Relaxed structures from a DFT study of one Rh atom on free-standing graphene with a divacancy whose 4 rim atoms each carry one H

They can include metastable forms and reference structures, such as a clean host or a free molecule. Learned potentials proposed many of the starting structures, and made any amorphous part.

A slab (C70H4Rh, net moment 3 μB), relaxed in r2SCAN+rVV10:
75
Lattice="14.7285 0 0 -7.3642 12.7552 0 0 0 14" pbc="T T F"
H 13.641 0.161 5.919
H -6.682 11.895 5.92
C 6.739 10.217 6.366
C 5.477 10.946 6.366
C 7.963 10.943 6.43
C 5.494 12.368 6.428
C 5.511 8.118 6.616
C 4.273 8.832 6.616
C 6.74 8.805 6.551
C 4.254 10.24 6.551
C 5.519 6.714 6.749
C 3.054 8.137 6.749
C 7.974 8.131 6.684
C 3.053 10.972 6.683
C 11.668 0.346 6.752
C 4.291 6.016 6.848
C 6.753 6.012 6.8
C 3.063 6.725 6.848
C 7.98 6.718 6.782
C 1.829 8.855 6.8
C 9.198 8.859 6.778
C -5.536 10.278 6.753
C 1.827 10.27 6.782
C 3.072 12.396 6.778
C 9.213 0.349 6.888
C 9.22 1.764 6.926
C 7.991 2.475 6.941
C 7.986 3.891 6.923
C 6.759 4.598 6.893
C 9.216 4.599 6.929
C 9.21 6.015 6.878
C 10.429 6.733 6.908
C -4.306 8.154 6.888
C -1.853 8.159 6.941
C 0.601 8.154 6.893
C -3.084 8.867 6.926
C -0.625 8.863 6.923
C -0.627 10.282 6.93
C 0.603 10.984 6.878
C 0.615 12.399 6.908
C 6.756 0.355 6.964
C 6.761 1.773 6.972
C 11.683 1.756 6.984
C 5.537 2.485 7.02
C 10.456 2.466 6.972
C 5.532 3.896 6.96
C 10.444 3.893 6.986
C 4.3 4.607 6.964
C 11.662 4.613 7.004
C -3.072 6.029 6.963
C -0.618 6.038 7.02
C 1.839 6.029 6.964
C -1.846 6.742 6.971
C 0.607 6.74 6.96
C -3.094 10.289 6.973
C -4.323 10.997 6.985
C -1.852 10.992 6.987
C -1.838 12.407 7.005
C 4.307 0.367 7.106
C 4.307 1.783 7.125
C -1.837 3.914 7.105
C 3.079 3.914 7.092
C -0.611 4.622 7.124
C 1.848 4.625 7.092
C 3.089 2.504 7.212
C 12.904 2.496 7.2
C 0.623 3.928 7.212
C -4.292 12.424 7.202
C 1.881 1.802 7.444
C 0.619 2.531 7.444
C 1.935 0.42 7.51
C -0.605 1.886 7.509
H 14.11 0.831 7.766
H -6.336 12.637 7.769
Rh 6.591 11.419 8.081

A slab (C70H4Rh, net moment 3 μB), relaxed in r2SCAN+rVV10:
75
Lattice="14.7285 0 0 -7.3642 12.7552 0 0 0 14" pbc="T T F"
H 7.878 11.681 5.733
H 13.642 0.085 6.203
H 1.104 0.346 6.156
C 7.927 10.879 6.45
C 5.399 12.324 6.545
C -5.542 10.236 6.697
C 6.701 10.212 6.7
C 5.456 10.943 6.702
C -4.302 10.997 6.771
C 11.64 0.327 6.895
C 1.845 0.475 6.927
C 9.194 8.825 6.931
C -4.301 12.443 6.935
C -4.305 8.138 7.029
C 7.966 8.131 7.025
C 6.724 8.835 6.989
C -3.086 8.861 7.019
C -3.087 10.286 6.955
C 4.257 10.25 7
C 11.672 1.752 7.107
C 10.427 6.723 7.128
C -1.862 8.157 7.132
C -1.86 10.993 7.096
C 3.042 10.972 7.074
C 3.045 12.387 7.058
C 9.194 0.348 7.173
C 4.293 0.369 7.2
C 6.743 0.356 7.248
C 9.207 1.763 7.189
C 10.45 2.461 7.171
C 10.438 3.886 7.212
C 9.21 4.595 7.234
C 11.66 4.601 7.2
C -3.074 6.02 7.173
C 9.203 6.013 7.181
C -1.855 6.739 7.195
C 7.972 6.72 7.17
C 5.504 8.136 7.161
C 4.273 8.846 7.157
C -0.633 8.863 7.174
C 1.82 8.86 7.237
C -0.637 10.281 7.159
C 1.815 10.27 7.177
C 0.593 10.984 7.191
C -1.852 12.407 7.185
C 0.601 12.4 7.21
C 6.752 1.771 7.303
C 7.984 2.474 7.269
C 12.902 2.473 7.288
C -1.84 3.9 7.256
C 7.98 3.892 7.287
C -0.621 4.622 7.332
C 6.754 4.603 7.343
C -0.627 6.039 7.29
C 6.748 6.019 7.281
C 0.599 6.742 7.315
C 5.516 6.731 7.292
C 0.592 8.157 7.251
C 3.05 8.151 7.27
C 1.858 1.822 7.39
C 4.3 1.778 7.362
C 5.527 2.483 7.378
C 0.613 3.937 7.409
C 5.526 3.9 7.415
C 1.842 4.631 7.443
C 1.832 6.041 7.388
C 4.29 6.032 7.389
C 3.06 6.74 7.366
C -0.595 1.849 7.534
C 0.615 2.526 7.466
C 3.078 2.502 7.475
C 3.073 3.92 7.504
C 4.298 4.617 7.457
H 14.171 0.804 7.812
Rh -5.962 11.679 8.267

A slab (C70H4Rh, net moment 3 μB), relaxed in r2SCAN+rVV10:
75
Lattice="14.7285 0 0 -7.3642 12.7552 0 0 0 14" pbc="T T F"
H 13.674 0.136 5.811
H -6.683 11.941 5.805
C 5.421 12.36 6.105
C 7.983 10.94 6.204
C 5.468 10.978 6.216
C 6.735 10.256 6.261
C 11.651 0.345 6.456
C 6.745 8.845 6.511
C 4.27 10.264 6.467
C 7.983 6.72 6.629
C 5.515 8.141 6.599
C 7.987 8.13 6.551
C 9.208 8.835 6.612
C 4.284 8.851 6.587
C -5.548 10.276 6.642
C 3.052 10.981 6.561
C 3.056 12.397 6.58
C 9.204 0.354 6.699
C 9.215 1.768 6.708
C 11.681 1.762 6.704
C 10.457 2.469 6.721
C 7.987 3.896 6.746
C 9.218 4.598 6.728
C 6.756 6.019 6.69
C 9.214 6.014 6.685
C 5.524 6.732 6.695
C 10.437 6.726 6.705
C -4.296 8.145 6.695
C 3.062 8.151 6.7
C 1.832 8.863 6.72
C 1.826 10.275 6.678
C 6.755 0.361 6.824
C 6.76 1.777 6.824
C 7.99 2.479 6.758
C 5.532 3.902 6.846
C 10.446 3.893 6.758
C 6.76 4.606 6.76
C 11.667 4.607 6.782
C -3.065 6.025 6.759
C 4.297 6.03 6.786
C -1.843 6.74 6.794
C 0.609 6.741 6.845
C 3.068 6.737 6.79
C -1.852 8.161 6.779
C 0.604 8.158 6.786
C -3.077 8.866 6.751
C -0.621 8.867 6.791
C -3.091 10.294 6.823
C -0.625 10.284 6.8
C 0.604 10.988 6.751
C 0.611 12.405 6.76
C 5.536 2.49 6.895
C -1.835 3.906 6.885
C -0.611 4.618 6.945
C 4.303 4.615 6.872
C -0.616 6.037 6.863
C 1.84 6.033 6.871
C -4.31 11.004 6.859
C -1.85 10.996 6.852
C -1.838 12.41 6.879
C 4.309 0.369 6.987
C 4.308 1.786 7.006
C 12.902 2.485 6.952
C 3.081 3.916 6.985
C 1.846 4.625 6.977
C 3.088 2.506 7.089
C 0.619 3.923 7.053
C -4.288 12.422 7.078
C 1.874 1.798 7.296
C -0.614 1.862 7.287
C 0.607 2.519 7.264
C 1.925 0.418 7.364
H 14.092 0.816 7.549
H -6.35 12.639 7.608
Rh 7.586 10.575 8.195

A slab (C70H4Rh, net moment 3 μB), relaxed in r2SCAN+rVV10:
75
Lattice="14.7285 0 0 -7.3642 12.7552 0 0 0 14" pbc="T T F"
H -6.719 11.891 5.377
H 13.743 0.129 5.623
C 7.99 10.857 5.672
C 6.765 10.211 5.764
C 5.51 10.945 5.802
C 5.472 12.334 5.816
C 7.985 8.107 6.038
C 6.755 8.806 5.962
C -5.525 10.234 5.988
C 4.295 10.232 5.983
C 11.678 0.308 6.097
C 5.532 6.696 6.148
C 7.988 6.689 6.119
C 5.527 8.105 6.054
C 4.297 8.816 6.061
C 9.211 8.816 6.077
C 3.075 10.947 6.079
C 3.077 12.363 6.128
C 6.763 0.324 6.24
C 9.216 0.32 6.192
C 6.768 1.74 6.246
C 9.225 1.735 6.196
C 7.997 2.444 6.21
C 10.459 2.442 6.243
C 7.991 3.863 6.205
C 6.765 4.57 6.207
C 9.218 4.57 6.212
C 4.305 5.993 6.245
C 6.763 5.985 6.153
C 9.215 5.985 6.18
C 10.442 6.699 6.213
C -4.289 8.116 6.182
C 3.075 8.117 6.177
C -3.069 8.83 6.209
C 1.845 8.828 6.204
C -0.612 10.248 6.247
C 1.843 10.24 6.161
C -3.079 10.256 6.227
C -4.304 10.962 6.219
C 0.618 10.952 6.21
C 0.623 12.37 6.21
C 11.691 1.735 6.312
C 5.543 2.452 6.31
C 5.538 3.864 6.278
C 10.445 3.861 6.261
C 4.311 4.576 6.321
C 11.665 4.577 6.312
C -3.062 5.997 6.286
C -1.837 6.71 6.338
C 3.08 6.703 6.268
C -1.841 8.125 6.272
C 0.616 8.123 6.285
C -0.61 8.832 6.271
C -1.84 10.959 6.264
C -1.83 12.373 6.274
C 4.312 0.328 6.377
C 4.315 1.746 6.416
C -0.608 6.008 6.447
C 1.853 6 6.387
C 0.618 6.708 6.381
C 3.1 2.461 6.537
C -1.853 3.873 6.479
C 3.091 3.877 6.454
C 1.869 4.596 6.502
C -4.283 12.377 6.463
C 12.875 2.462 6.606
C -0.615 4.59 6.585
C 0.639 3.892 6.658
C 1.937 0.36 6.813
C 1.902 1.74 6.79
C 0.648 2.47 6.901
H -6.319 12.583 7.097
C -0.642 1.887 7.152
H 14.047 0.855 7.469
Rh -0.104 3.339 8.623

A slab (C70H4Rh, net moment 2 μB), relaxed in r2SCAN+rVV10:
75
Lattice="14.7285 0 0 -7.3642 12.7552 0 0 0 14" pbc="T T F"
H 13.353 0.084 5.486
H -6.61 11.609 5.482
C 7.982 10.94 6.341
C 5.482 12.384 6.347
C 6.725 10.218 6.446
C 5.485 10.934 6.448
C 6.737 8.835 6.726
C 4.282 10.253 6.731
C 11.66 0.353 6.778
C 7.978 8.138 6.821
C -5.526 10.275 6.77
C 3.058 10.979 6.829
C 7.983 6.732 6.947
C 5.515 8.137 6.873
C 4.288 8.845 6.875
C 9.206 8.86 6.862
C 3.068 12.403 6.871
C 9.207 0.355 7.004
C 11.686 1.75 7.033
C 9.217 1.769 7.036
C 6.754 6.022 7.013
C 9.215 6.02 7.015
C 5.524 6.728 7.008
C 10.437 6.729 7.031
C 3.064 8.149 7.012
C -4.298 8.152 6.995
C -3.078 8.867 7.03
C 1.838 8.861 7.02
C 1.838 10.28 6.956
C -4.329 10.996 7.025
C 0.605 10.991 7.022
C 0.608 12.404 7.038
C 6.742 0.359 7.089
C 6.754 1.776 7.117
C 7.985 2.481 7.078
C 10.452 2.467 7.06
C 7.987 3.896 7.077
C 10.448 3.89 7.087
C 6.758 4.608 7.092
C 9.218 4.602 7.061
C 11.674 4.598 7.106
C -3.061 6.019 7.087
C 4.299 6.029 7.119
C -1.84 6.738 7.117
C 3.07 6.738 7.121
C -1.845 8.157 7.076
C 0.611 8.157 7.097
C -0.621 8.866 7.079
C -3.091 10.286 7.054
C -0.625 10.285 7.064
C -1.856 10.994 7.086
C -1.856 12.41 7.105
C 4.276 0.366 7.201
C 5.528 2.486 7.199
C -1.822 3.887 7.206
C 5.531 3.904 7.176
C 4.305 4.618 7.211
C -0.612 6.032 7.201
C 1.845 6.038 7.214
C 0.614 6.743 7.18
C -4.327 12.419 7.249
C 4.3 1.783 7.288
C 12.918 2.463 7.255
C 3.081 3.921 7.332
C -0.607 4.616 7.292
C 1.854 4.629 7.334
C 3.085 2.506 7.415
C 0.627 3.926 7.418
Rh 7.233 12.527 7.463
C 1.857 0.39 7.621
C -0.591 1.803 7.624
C 1.872 1.817 7.616
C 0.637 2.53 7.617
H 13.962 1.036 8.518
H -6.082 12.61 8.516

A slab (C70H4Rh, net moment 3 μB), relaxed in r2SCAN+rVV10:
75
Lattice="14.7285 0 0 -7.3642 12.7552 0 0 0 14" pbc="T T F"
H -0.561 1.117 5.717
H 7.932 11.651 5.695
C 6.75 0.357 6.542
C 6.768 1.774 6.549
C 5.546 2.49 6.543
C 3.093 3.932 6.53
C 5.543 3.906 6.52
C 4.317 4.62 6.494
C 4.298 6.026 6.492
C 3.064 6.731 6.491
C 5.523 6.718 6.536
C 3.045 8.136 6.474
C 4.27 8.824 6.493
C 1.819 8.85 6.505
C 1.816 10.267 6.521
C 0.593 10.982 6.537
C 0.611 12.399 6.536
C 9.209 0.347 6.574
C 4.295 0.373 6.642
C -0.54 1.794 6.585
C 4.323 1.795 6.596
C 9.223 1.764 6.639
C 3.114 2.528 6.603
C 7.997 2.478 6.596
C 7.995 3.894 6.62
C 1.863 4.636 6.597
C 6.767 4.606 6.565
C 1.84 6.039 6.555
C 6.757 6.019 6.582
C 0.605 6.738 6.596
C 5.5 8.121 6.559
C 0.595 8.15 6.563
C 6.723 8.819 6.636
C -0.633 8.862 6.617
C 4.248 10.228 6.562
C -0.635 10.279 6.59
C -1.861 10.993 6.638
C 3.039 10.962 6.567
C 7.904 10.964 6.555
C -1.847 12.409 6.581
C 3.067 12.383 6.624
C 0.679 2.544 6.696
C 10.455 2.464 6.738
C 0.64 3.938 6.678
C -0.606 4.617 6.715
C 9.219 4.6 6.698
C -0.619 6.029 6.681
C 9.212 6.018 6.72
C -1.849 6.738 6.73
C 7.982 6.728 6.659
C 7.969 8.139 6.682
C -1.857 8.157 6.698
C -3.086 8.871 6.748
C 6.684 10.213 6.652
C -3.093 10.292 6.732
C 5.457 10.895 6.748
C 11.656 0.314 6.835
C 11.686 1.744 6.811
C 1.906 1.861 6.789
C 12.916 2.464 6.786
C -1.826 3.885 6.802
C 10.448 3.885 6.756
C 11.669 4.599 6.804
C -3.068 6.021 6.782
C 10.43 6.735 6.775
C -4.307 8.158 6.79
C 9.188 8.872 6.777
C -5.554 10.293 6.763
C -4.324 11.012 6.804
C -4.294 12.441 6.847
C 5.444 12.268 7.148
C 1.918 0.482 7.169
Rh 7.362 12.749 7.532
H 1.569 0.268 8.305
H 5.785 12.463 8.29
